Relaxed point defects in C2B5N5 (Cc)

Each is one defect in a periodic cell, named by the atoms that it adds and removes. Nearby atoms may have rearranged, and its site needn't be the most stable one. Unless it was free, the lattice is the bulk crystal's, which may come from another functional.

N in place of one C atom (B180C71N181, charge +1), relaxed in r2SCAN+rVV10:
432
Lattice="-10.5887 0 7.9235 10.8623 0 7.9107 0.1368 22.4546 7.9171" pbc="T T T"
C -0.566 1.856 1.329
C -0.851 0.626 1.98
C -0.851 3.062 2.009
C -1.424 0.619 3.294
N -1.408 3.045 3.294
N 2.179 0.623 3.394
N 2.159 3.125 3.384
N -1.432 5.552 3.384
C -1.702 1.836 3.944
B -1.709 4.308 4.014
B 1.867 4.373 4.04
B -1.716 6.819 4.043
B 1.85 6.88 4.034
B 1.891 1.87 4.052
C 4.86 1.85 5.261
C -2.278 1.859 5.262
N -2.287 4.281 5.333
N 4.844 4.296 5.341
N -5.831 1.875 5.378
N 1.305 1.874 5.367
N 1.281 4.377 5.356
N -2.29 6.8 5.357
N 1.271 6.879 5.352
N -2.297 9.312 5.358
N 1.271 9.382 5.356
N 1.273 11.885 5.361
C -2.572 0.627 5.927
C 4.569 0.627 5.924
C 4.571 3.063 5.945
B -6.114 0.623 6.039
B 1.037 0.621 6.036
B -6.121 3.121 6.035
C -2.57 3.061 5.956
B 1.026 3.121 6.03
B -2.576 5.556 6.02
B 0.996 5.627 6.016
B 4.561 5.561 6.016
B -2.577 8.063 6.018
B 0.988 8.131 6.014
B -2.584 10.568 6.018
B 0.988 10.633 6.019
B 0.992 13.134 6.023
C -3.145 0.605 7.242
C 3.998 0.604 7.24
C -3.13 3.04 7.244
C 4.009 3.041 7.24
N 7.607 3.126 7.347
N -6.727 5.628 7.342
N -3.149 5.575 7.334
N 0.42 5.628 7.335
N 3.989 5.58 7.332
N -3.153 8.071 7.336
N 0.411 8.131 7.333
N 3.991 8.073 7.333
N -3.159 10.571 7.337
N 0.412 10.635 7.338
N 3.989 10.572 7.333
N -3.162 13.073 7.337
N 0.416 13.141 7.343
N 0.422 15.651 7.346
N 0.421 18.167 7.339
N -6.687 0.624 7.36
N 0.462 0.624 7.354
N 7.614 0.624 7.351
N -6.692 3.126 7.357
N 0.455 3.126 7.35
C -3.424 1.826 7.9
C 3.719 1.828 7.894
C 0.15 19.397 7.94
C 0.144 21.835 7.917
B -6.974 1.872 8.018
B 0.177 1.872 8.015
B 7.322 1.872 8.006
B -3.435 4.328 7.98
B 3.705 4.329 7.973
B -6.996 4.373 8.007
B 0.155 4.373 8.003
B 7.301 4.372 7.995
B -3.434 6.827 7.997
B 3.707 6.828 7.993
B -7.017 6.879 7.999
B 0.132 6.878 7.994
B 7.28 6.877 7.989
B -3.44 9.323 7.997
B 3.706 9.323 7.993
B 0.128 9.382 7.996
B -3.445 11.823 7.997
B 3.704 11.823 7.993
B 0.13 11.886 8
B -3.444 14.326 7.998
B 3.706 14.325 7.994
B 0.136 14.392 8.005
B 0.135 16.898 8.013
C -4.003 1.85 9.226
C 3.142 1.851 9.224
C -0.414 19.419 9.236
C -0.427 21.858 9.235
N -7.552 1.873 9.337
N -0.4 1.874 9.332
N 6.758 1.875 9.332
N -4.017 4.296 9.307
N 3.128 4.296 9.304
N 10.279 4.279 9.328
N -7.576 4.377 9.326
N -0.42 4.377 9.322
N 6.736 4.375 9.321
N -4.011 6.807 9.315
N 3.133 6.807 9.314
N -7.595 6.88 9.319
N -0.444 6.879 9.314
N 6.707 6.877 9.311
N -4.016 9.317 9.316
N 3.13 9.315 9.314
N -7.599 9.383 9.32
N -0.449 9.382 9.315
N 6.702 9.379 9.312
N -4.021 11.822 9.317
N 3.128 11.82 9.313
N -0.447 11.884 9.319
N 6.704 11.881 9.315
N -4.02 14.325 9.318
N 3.13 14.323 9.314
N -0.44 14.384 9.324
N -4.009 16.827 9.321
N 3.142 16.825 9.318
N -0.437 16.879 9.328
N 3.176 19.325 9.332
C -4.296 0.627 9.888
C 2.851 0.628 9.887
C -4.292 3.064 9.912
C 2.855 3.063 9.908
C -0.706 20.63 9.889
B -7.829 0.621 9.999
B -0.68 0.623 9.995
B 6.464 0.622 9.989
B -7.842 3.121 9.991
B -0.688 3.121 9.99
B 6.455 3.121 9.984
B -7.869 5.627 9.98
B -4.301 5.561 9.983
B -0.717 5.625 9.977
B 2.844 5.56 9.979
B 6.43 5.625 9.972
B 10.003 5.561 9.983
B -7.881 8.131 9.979
B -4.297 8.066 9.976
B -0.731 8.129 9.974
B 2.848 8.064 9.974
B 6.418 8.128 9.97
B -7.881 10.634 9.982
B -4.302 10.571 9.977
B -0.732 10.632 9.977
B 2.846 10.569 9.973
B 6.418 10.63 9.973
B -4.305 13.074 9.977
B -0.728 13.133 9.982
B 2.845 13.072 9.973
B 6.422 13.13 9.977
B -4.3 15.577 9.978
B -0.722 15.629 9.986
B 2.851 15.575 9.975
B -4.28 18.081 9.986
B -0.719 18.129 9.968
B 2.875 18.079 9.985
B 2.896 20.578 9.995
C -4.869 0.602 11.202
C 2.281 0.607 11.203
C -4.857 3.041 11.204
C 2.295 3.042 11.204
C -1.284 20.615 11.214
N -1.256 0.624 11.314
N 5.892 0.625 11.31
N -1.262 3.126 11.31
N 5.896 3.126 11.31
N -8.454 5.628 11.298
N -4.877 5.581 11.297
N -1.296 5.627 11.296
N 2.274 5.578 11.297
N 5.856 5.627 11.293
N -8.459 8.132 11.298
N -4.874 8.074 11.295
N -1.307 8.13 11.293
N 2.274 8.07 11.296
N 5.843 8.129 11.29
N 9.429 8.061 11.29
N -8.457 10.636 11.302
N -4.879 10.573 11.296
N -1.308 10.634 11.297
N 2.27 10.57 11.293
N 5.842 10.632 11.293
N 9.422 10.566 11.291
N -8.454 13.141 11.306
N -4.881 13.075 11.297
N -1.304 13.139 11.301
N 2.269 13.072 11.293
N 5.847 13.136 11.297
N -4.876 15.576 11.298
N -1.298 15.65 11.305
N 2.275 15.573 11.295
N 5.851 15.645 11.298
N -4.854 18.077 11.307
N 2.299 18.075 11.305
N -1.3 18.166 11.297
N 5.847 18.158 11.287
N -4.837 20.579 11.315
N 2.319 20.577 11.314
C -5.149 1.826 11.856
C 2.003 1.83 11.857
B -5.161 4.33 11.936
B 1.991 4.329 11.938
B 5.562 6.877 11.95
B 9.137 14.323 11.95
C -1.573 19.397 11.899
C 5.573 19.391 11.888
C -1.579 21.836 11.879
C 5.567 21.828 11.864
B -1.546 1.872 11.971
B 5.603 1.871 11.969
B -1.566 4.372 11.96
B 5.584 4.373 11.959
B -5.159 6.83 11.957
B 1.992 6.826 11.958
B -1.587 6.877 11.953
B -5.16 9.325 11.956
B 1.989 9.321 11.954
B 9.141 9.317 11.951
B -8.741 9.384 11.96
B -1.592 9.381 11.954
B 5.557 9.38 11.951
B -5.164 11.825 11.957
B 1.985 11.821 11.953
B 9.136 11.82 11.95
B -8.739 11.888 11.964
B -1.59 11.885 11.958
B 5.56 11.884 11.954
B -5.163 14.326 11.957
B 1.987 14.323 11.954
B -8.735 14.393 11.968
B -1.585 14.391 11.963
B 5.565 14.388 11.958
B -5.151 16.829 11.961
B 2.002 16.826 11.959
B -1.586 16.897 11.971
B 5.563 16.893 11.963
B -5.126 19.332 11.973
B 2.033 19.329 11.973
B -5.122 21.828 11.976
B 2.038 21.826 11.975
C 1.427 1.853 13.188
C -2.136 19.417 13.191
C 5.011 19.414 13.182
C -2.149 21.855 13.187
C 4.995 21.851 13.178
N -2.122 1.874 13.291
N 1.413 4.294 13.271
N -2.141 4.376 13.281
N 5.012 4.377 13.279
N -5.737 6.809 13.276
N 1.418 6.803 13.28
N -2.163 6.878 13.273
N 4.988 6.878 13.27
N -5.737 9.318 13.276
N 1.414 9.314 13.275
N -2.168 9.38 13.274
N 4.982 9.381 13.271
N -5.74 11.822 13.276
N 1.41 11.819 13.274
N 8.56 11.819 13.269
N -2.166 11.882 13.278
N 4.984 11.882 13.274
N -5.74 14.324 13.277
N 1.411 14.322 13.274
N 8.561 14.323 13.269
N -9.31 14.385 13.288
N -2.161 14.382 13.282
N 4.99 14.381 13.278
N -5.729 16.826 13.281
N 1.423 16.824 13.278
N 8.573 16.826 13.273
N -9.308 16.88 13.291
N -2.159 16.877 13.285
N 4.991 16.875 13.279
N -5.696 19.327 13.295
N 1.457 19.326 13.292
N 8.606 19.327 13.287
N -5.692 21.828 13.297
N 1.46 21.827 13.293
C -2.429 20.627 13.844
C 4.718 20.627 13.834
C 1.136 0.632 13.853
B -2.412 3.121 13.946
C 1.14 3.064 13.873
B -2.439 5.624 13.934
B 1.13 5.557 13.946
B 4.713 5.625 13.933
B -6.021 8.067 13.936
B -2.451 8.128 13.932
B 1.134 8.063 13.936
B 4.7 8.129 13.93
B -6.023 10.571 13.936
B -2.452 10.631 13.936
B 1.128 10.568 13.934
B 4.699 10.631 13.933
B -6.024 13.074 13.937
B -2.448 13.131 13.941
B 1.126 13.071 13.934
B 4.703 13.131 13.936
B 8.276 13.073 13.929
B -9.591 15.631 13.95
B -6.019 15.577 13.938
B -2.443 15.626 13.944
B 1.132 15.575 13.935
B 4.707 15.627 13.939
B 8.281 15.576 13.93
B -9.589 18.132 13.929
B -5.998 18.08 13.947
B -2.442 18.126 13.925
B 1.155 18.079 13.944
B 4.707 18.126 13.918
B 8.302 18.081 13.938
B 8.321 20.58 13.947
B -2.403 0.623 13.952
B -5.979 20.579 13.957
B 1.176 20.578 13.955
C 0.565 0.61 15.171
C 0.577 3.042 15.172
N 4.124 8.131 15.25
N 4.127 18.161 15.247
C -10.153 20.614 15.178
C -3.007 20.607 15.169
C 4.14 20.606 15.163
N -3.015 5.627 15.256
N 0.557 5.574 15.268
N -3.026 8.129 15.253
N 0.559 8.069 15.258
N -3.027 10.632 15.257
N 0.553 10.57 15.256
N 4.123 10.634 15.253
N -6.6 13.073 15.257
N -3.024 13.136 15.26
N 0.55 13.071 15.254
N 4.127 13.139 15.256
N -6.595 15.575 15.258
N -3.019 15.645 15.262
N 0.555 15.574 15.255
N 4.131 15.647 15.258
N 7.706 15.575 15.25
N -6.572 18.076 15.267
N 0.578 18.076 15.263
N 7.729 18.077 15.259
N -3.022 18.159 15.252
N -6.552 20.577 15.276
N 0.598 20.577 15.272
N 7.747 20.579 15.267
C 0.286 1.835 15.826
C 3.853 19.393 15.85
C -3.299 21.83 15.829
C 3.848 21.829 15.824
B 0.277 4.323 15.902
B 0.278 6.827 15.92
B 0.273 9.321 15.916
B -3.312 9.38 15.914
B 3.84 9.382 15.911
B 0.267 11.822 15.915
B -3.309 11.883 15.918
B 3.841 11.886 15.915
B 0.268 14.324 15.914
B -3.305 14.388 15.922
B 3.846 14.391 15.918
B -6.869 16.828 15.922
B 0.281 16.827 15.918
B 7.431 16.829 15.913
B -3.307 16.893 15.928
B 3.843 16.896 15.923
B -6.84 19.33 15.935
B 0.311 19.331 15.931
B 7.457 19.332 15.925
C -3.295 19.392 15.854
B -6.833 21.827 15.938
B 0.318 21.828 15.934
B 7.462 21.828 15.927
C -3.857 19.413 17.146
C 3.291 19.417 17.144
C -3.871 21.851 17.143
C 3.276 21.853 17.139
N -0.298 6.798 17.241
N -0.304 9.313 17.237
N -0.309 11.819 17.235
N 3.266 11.884 17.235
N -0.309 14.322 17.234
N -3.88 14.38 17.241
N 3.27 14.384 17.238
N -0.298 16.825 17.237
N -3.879 16.874 17.242
N 3.271 16.877 17.239
N 6.885 19.328 17.246
N 6.89 21.829 17.249
N -0.264 19.326 17.251
N -7.407 21.827 17.258
N -0.258 21.828 17.253
C -4.15 20.626 17.798
C 2.999 20.631 17.796
B -0.583 8.063 17.896
B -0.59 10.568 17.895
B -0.593 13.072 17.894
B 2.984 13.134 17.897
B -4.162 15.625 17.903
B -0.589 15.575 17.895
B 2.988 15.63 17.9
B -4.162 18.124 17.882
B -0.567 18.08 17.903
B 2.988 18.129 17.878
B -0.546 20.579 17.912
B 6.599 20.58 17.907
C -4.728 20.605 19.126
C 2.422 20.61 19.126
N -1.17 13.07 19.214
N -1.165 15.574 19.214
N 2.413 15.65 19.219
N -1.142 18.076 19.223
N 2.41 18.163 19.209
N -1.122 20.578 19.231
C 2.137 19.396 19.811
C 2.131 21.833 19.787
B -1.439 16.828 19.877
B 2.125 16.899 19.885
B -1.411 19.331 19.889
B -1.405 21.829 19.891
C 1.576 19.42 21.107
C 1.56 21.857 21.104
N -1.979 21.828 21.211
C 1.284 20.634 21.759

C in place of one B atom (B179C73N180, charge +1), relaxed in r2SCAN+rVV10:
432
Lattice="-10.5887 0 7.9235 10.8623 0 7.9107 0.1368 22.4546 7.9171" pbc="T T T"
C -0.563 1.842 1.31
C -0.857 0.619 1.977
C -0.843 3.054 1.974
C -1.426 0.604 3.287
C -1.403 3.049 3.267
N 2.189 0.624 3.399
N 2.183 3.126 3.394
N -1.42 5.57 3.356
C -1.7 1.834 3.931
B -1.71 4.327 4.011
B 1.883 4.371 4.048
B -1.708 6.821 4.03
B 1.857 6.877 4.036
B 1.904 1.871 4.059
C -2.277 1.854 5.26
C 4.868 1.852 5.265
N -2.289 4.297 5.337
N 4.854 4.297 5.345
N -2.284 6.802 5.347
N -5.824 1.874 5.381
N 1.326 1.874 5.376
N 1.306 4.376 5.366
N 1.28 6.878 5.355
N -2.293 9.314 5.355
N 1.275 9.38 5.355
N 1.277 11.883 5.358
C -2.571 0.631 5.927
C 4.575 0.629 5.928
C -2.566 3.065 5.946
C 4.58 3.064 5.949
B -6.103 0.621 6.043
B 1.045 0.622 6.039
B -6.112 3.12 6.037
B 1.039 3.12 6.035
B -2.575 5.558 6.019
B 1.009 5.624 6.02
B 4.568 5.56 6.019
B -2.572 8.061 6.012
B 0.994 8.129 6.015
B -2.579 10.569 6.015
B 0.992 10.632 6.017
B 0.995 13.133 6.02
C -3.143 0.607 7.242
C 4.003 0.607 7.244
C -3.129 3.044 7.24
C 4.017 3.043 7.244
N -6.728 5.627 7.341
N -3.149 5.58 7.333
N 0.43 5.627 7.339
N 3.997 5.581 7.337
N -3.149 8.07 7.331
N 0.418 8.129 7.335
N 3.997 8.071 7.336
N -3.155 10.571 7.334
N 0.416 10.633 7.336
N 3.992 10.568 7.335
N -3.158 13.072 7.335
N 0.419 13.139 7.34
N 0.423 15.651 7.344
N 0.42 18.168 7.337
N -6.68 0.623 7.363
N 0.47 0.624 7.358
N 7.617 0.625 7.353
N -6.691 3.125 7.357
N 0.465 3.125 7.354
N 7.614 3.126 7.35
C -3.422 1.831 7.896
C 3.726 1.831 7.897
C 0.147 19.399 7.94
C 0.141 21.839 7.919
B -6.965 1.87 8.022
B 0.182 1.871 8.016
B 7.324 1.872 8.01
B -3.434 4.33 7.977
B 3.713 4.33 7.976
B -6.987 4.371 8.009
B 0.162 4.371 8.004
B 7.305 4.372 7.999
B -3.432 6.827 7.996
B 3.713 6.828 7.997
B -7.011 6.878 8
B 0.139 6.877 7.995
B 7.285 6.877 7.991
B -3.436 9.321 7.994
B 3.71 9.32 7.997
B 0.133 9.381 7.995
B -3.441 11.823 7.995
B 3.707 11.819 7.994
B 0.134 11.885 7.997
B -3.44 14.325 7.996
B 3.709 14.322 7.993
B 0.138 14.391 8.001
B 0.136 16.899 8.009
C -4 1.851 9.225
C 3.148 1.855 9.228
N 10.313 4.286 9.235
C -0.416 19.416 9.233
C -0.431 21.852 9.229
N -7.546 1.874 9.339
N -0.394 1.874 9.335
N 6.754 1.875 9.331
N -4.015 4.297 9.306
N 3.134 4.298 9.308
N -7.569 4.376 9.327
N -0.413 4.376 9.325
N 6.736 4.377 9.321
N -4.01 6.808 9.314
N 3.138 6.806 9.319
N -7.594 6.878 9.317
N -0.438 6.878 9.315
N 6.713 6.878 9.313
N -4.013 9.316 9.313
N 3.134 9.31 9.319
N -7.597 9.381 9.319
N -0.443 9.38 9.315
N 6.707 9.379 9.312
N -4.017 11.82 9.315
N 3.132 11.815 9.315
N -0.442 11.882 9.317
N 6.708 11.881 9.314
N -4.016 14.323 9.316
N 3.132 14.32 9.314
N -0.437 14.382 9.321
N -4.005 16.826 9.321
N 3.145 16.823 9.319
N -0.436 16.876 9.324
N 3.18 19.325 9.334
C -4.293 0.629 9.89
C 2.855 0.636 9.896
C -4.289 3.063 9.91
C 2.861 3.066 9.911
C -0.709 20.626 9.885
B -7.822 0.621 10.004
B -0.676 0.622 9.996
B 6.471 0.623 9.993
B -7.828 3.119 10
B -0.684 3.12 9.99
B 6.463 3.121 9.988
B -7.86 5.624 9.984
B -4.299 5.561 9.981
B -0.713 5.624 9.977
B 2.851 5.56 9.982
B 6.435 5.625 9.975
B 10.012 5.565 9.958
B -7.876 8.13 9.979
B -4.295 8.066 9.975
B -0.726 8.128 9.973
B 2.852 8.06 9.982
B 6.423 8.129 9.971
B -7.878 10.633 9.981
B -4.299 10.569 9.974
B -0.727 10.631 9.976
B 2.849 10.565 9.976
B 6.423 10.63 9.973
B -4.301 13.072 9.975
B -0.724 13.131 9.98
B 2.848 13.069 9.973
B 6.426 13.131 9.976
B -4.296 15.576 9.978
B -0.72 15.626 9.984
B 2.854 15.573 9.975
B -4.274 18.08 9.988
B -0.72 18.125 9.965
B 2.877 18.078 9.986
B 2.9 20.578 9.997
C -4.865 0.605 11.205
C 2.284 0.616 11.214
C -4.851 3.042 11.205
C 2.299 3.046 11.208
C -1.286 20.606 11.211
N -1.249 0.624 11.318
N 5.9 0.624 11.314
N -1.255 3.125 11.313
N 5.894 3.126 11.31
N -8.445 5.627 11.3
N -4.872 5.581 11.297
N -1.289 5.627 11.298
N 2.279 5.578 11.302
N 5.86 5.627 11.295
N -8.456 8.129 11.297
N -4.872 8.073 11.296
N -1.302 8.129 11.295
N 2.276 8.062 11.306
N 5.848 8.129 11.292
N 9.434 8.068 11.286
N -8.455 10.633 11.3
N -4.876 10.571 11.295
N -1.303 10.632 11.296
N 2.274 10.563 11.298
N 5.848 10.633 11.293
N 9.427 10.567 11.286
N -8.451 13.14 11.305
N -4.878 13.072 11.295
N -1.3 13.137 11.3
N 2.272 13.068 11.294
N 5.85 13.138 11.296
N -4.873 15.574 11.298
N -1.296 15.646 11.302
N 2.277 15.571 11.295
N 5.853 15.647 11.299
N -4.849 18.076 11.309
N 2.301 18.074 11.306
N -1.3 18.16 11.293
N 5.849 18.161 11.289
N -4.829 20.578 11.319
N 2.322 20.577 11.315
C -5.143 1.829 11.859
C 2.005 1.841 11.87
B -5.156 4.33 11.938
B 1.999 4.329 11.934
B 9.145 9.322 11.949
B 9.141 11.821 11.946
B 9.141 14.323 11.947
C -1.574 19.391 11.898
C 5.576 19.395 11.891
C -1.578 21.828 11.872
C 5.572 21.83 11.866
B -1.541 1.871 11.973
B 5.613 1.872 11.972
B -1.561 4.371 11.96
B 5.591 4.372 11.961
B -5.155 6.829 11.958
B 1.994 6.819 11.967
B -1.584 6.877 11.953
B 5.569 6.877 11.952
B -5.158 9.323 11.956
B 1.993 9.316 11.959
B -8.737 9.381 11.959
B -1.589 9.38 11.954
B 5.564 9.382 11.952
B -5.161 11.822 11.956
B 1.99 11.817 11.954
B -8.736 11.886 11.962
B -1.586 11.884 11.957
B 5.565 11.885 11.954
B -5.16 14.324 11.956
B 1.99 14.321 11.954
B -8.732 14.393 11.967
B -1.582 14.388 11.961
B 5.569 14.39 11.958
B -5.147 16.827 11.962
B 2.004 16.825 11.959
B -1.585 16.894 11.968
B 5.565 16.897 11.964
B -5.118 19.331 11.976
B 2.034 19.33 11.973
B -5.11 21.828 11.98
B 2.043 21.827 11.977
C 1.425 1.868 13.206
C -2.136 19.415 13.19
C 5.014 19.418 13.185
C -2.149 21.853 13.184
C 5 21.854 13.181
N -2.112 1.875 13.296
N 1.416 4.295 13.273
N -2.128 4.376 13.286
N 5.014 4.376 13.281
N -5.731 6.808 13.278
N 1.415 6.788 13.297
N -2.155 6.877 13.276
N 4.991 6.878 13.271
N -5.734 9.315 13.277
N 1.417 9.301 13.282
N -2.163 9.379 13.275
N 4.987 9.381 13.272
N -5.738 11.818 13.276
N 1.414 11.812 13.275
N 8.565 11.819 13.265
N -2.162 11.881 13.278
N 4.989 11.883 13.274
N -5.737 14.321 13.276
N 1.414 14.318 13.274
N 8.565 14.323 13.267
N -9.308 14.385 13.286
N -2.157 14.381 13.281
N 4.993 14.384 13.278
N -5.725 16.824 13.281
N 1.425 16.822 13.278
N 8.577 16.826 13.273
N -9.306 16.882 13.29
N -2.157 16.875 13.283
N 4.993 16.878 13.281
N -5.69 19.325 13.297
N 1.46 19.325 13.293
N 8.611 19.327 13.289
N -5.683 21.827 13.301
N 1.466 21.827 13.296
C -2.428 20.629 13.841
C 4.721 20.631 13.838
C 1.139 0.637 13.86
B -2.408 3.12 13.949
C 1.14 3.083 13.882
B 1.133 5.539 13.943
B -2.434 5.624 13.936
B 4.719 5.625 13.934
B -6.017 8.065 13.938
B -2.448 8.128 13.933
B 1.137 8.053 13.942
B 4.706 8.13 13.931
B -6.021 10.568 13.937
B -2.448 10.63 13.935
B 1.134 10.561 13.934
B 4.705 10.633 13.933
B -6.021 13.071 13.936
B -2.444 13.13 13.939
B 1.13 13.066 13.933
B 4.707 13.133 13.937
B 8.281 13.072 13.926
B -9.59 15.631 13.948
B -6.016 15.574 13.938
B -2.44 15.626 13.943
B 1.135 15.572 13.935
B 4.71 15.63 13.94
B 8.286 15.576 13.929
B -9.589 18.133 13.931
B -5.993 18.079 13.949
B -2.44 18.125 13.924
B 1.157 18.078 13.944
B 4.71 18.13 13.92
B 8.307 18.08 13.939
B 8.326 20.58 13.95
B -2.4 0.623 13.956
B -5.971 20.578 13.96
B 1.178 20.578 13.956
C 0.565 0.623 15.174
C 0.565 3.084 15.198
N 4.127 8.13 15.25
N 7.71 15.575 15.249
C -10.154 20.617 15.179
C -3.005 20.606 15.169
C 4.144 20.612 15.168
N 0.547 5.507 15.286
N -3.004 5.627 15.26
N 0.561 8.039 15.261
N -3.02 8.128 15.255
N -3.023 10.631 15.256
N 0.558 10.554 15.254
N 4.128 10.634 15.253
N -6.598 13.07 15.257
N -3.02 13.136 15.259
N 0.554 13.063 15.253
N 4.131 13.14 15.257
N -6.592 15.572 15.258
N -3.016 15.645 15.262
N 0.558 15.569 15.255
N 4.134 15.65 15.26
N -6.568 18.074 15.269
N 0.581 18.073 15.264
N 7.733 18.077 15.26
N -3.02 18.159 15.252
N 4.13 18.164 15.251
N -6.547 20.577 15.279
N 0.602 20.576 15.274
N 7.752 20.579 15.27
C 0.281 1.838 15.836
C -3.296 21.831 15.827
C 3.851 21.834 15.83
C 0.277 4.295 15.887
B 0.275 6.805 15.929
B 0.277 9.307 15.915
B -3.308 9.38 15.914
B 3.845 9.383 15.911
B 0.272 11.812 15.912
B -3.306 11.883 15.917
B 3.846 11.887 15.915
B 0.272 14.318 15.912
B -3.302 14.388 15.921
B 3.85 14.393 15.918
B -6.865 16.826 15.923
B 0.285 16.824 15.917
B 7.435 16.828 15.913
B -3.305 16.894 15.927
B 3.846 16.899 15.926
B -6.835 19.329 15.937
B 0.314 19.329 15.931
B 7.462 19.332 15.927
C -3.293 19.393 15.855
C 3.857 19.398 15.853
B -6.826 21.826 15.942
B 0.321 21.827 15.935
B 7.467 21.829 15.93
C -3.855 19.415 17.148
C 3.295 19.421 17.149
C -3.867 21.854 17.142
C 3.28 21.86 17.147
N -0.294 6.801 17.232
N -0.299 9.308 17.232
N -0.304 11.815 17.231
N 3.269 11.884 17.234
N -0.304 14.319 17.231
N -3.877 14.381 17.241
N 3.274 14.386 17.239
N -0.293 16.823 17.236
N -3.877 16.875 17.243
N 3.274 16.881 17.243
N 6.891 19.327 17.248
N -0.259 19.325 17.253
N -7.402 21.827 17.261
N -0.253 21.827 17.255
N 6.895 21.829 17.251
C -4.146 20.63 17.799
C 3.004 20.636 17.801
B -0.581 8.068 17.897
B -0.585 10.567 17.891
B -0.589 13.07 17.891
B 2.988 13.134 17.896
B -4.16 15.627 17.903
B -0.584 15.573 17.893
B 2.992 15.632 17.901
B -4.16 18.127 17.883
B -0.562 18.079 17.903
B 2.992 18.133 17.882
B -0.542 20.579 17.914
B 6.607 20.58 17.91
C -4.724 20.608 19.128
C 2.428 20.617 19.131
N -1.165 13.07 19.21
N -1.16 15.573 19.213
N 2.416 15.652 19.22
N -1.136 18.076 19.224
N 2.413 18.169 19.214
N -1.116 20.578 19.234
C 2.141 19.402 19.816
C 2.136 21.84 19.793
B -1.434 16.827 19.877
B 2.128 16.901 19.886
B -1.406 19.331 19.89
B -1.4 21.828 19.894
C 1.578 19.424 21.111
C 1.564 21.865 21.111
N -1.973 21.829 21.215
C 1.286 20.637 21.764
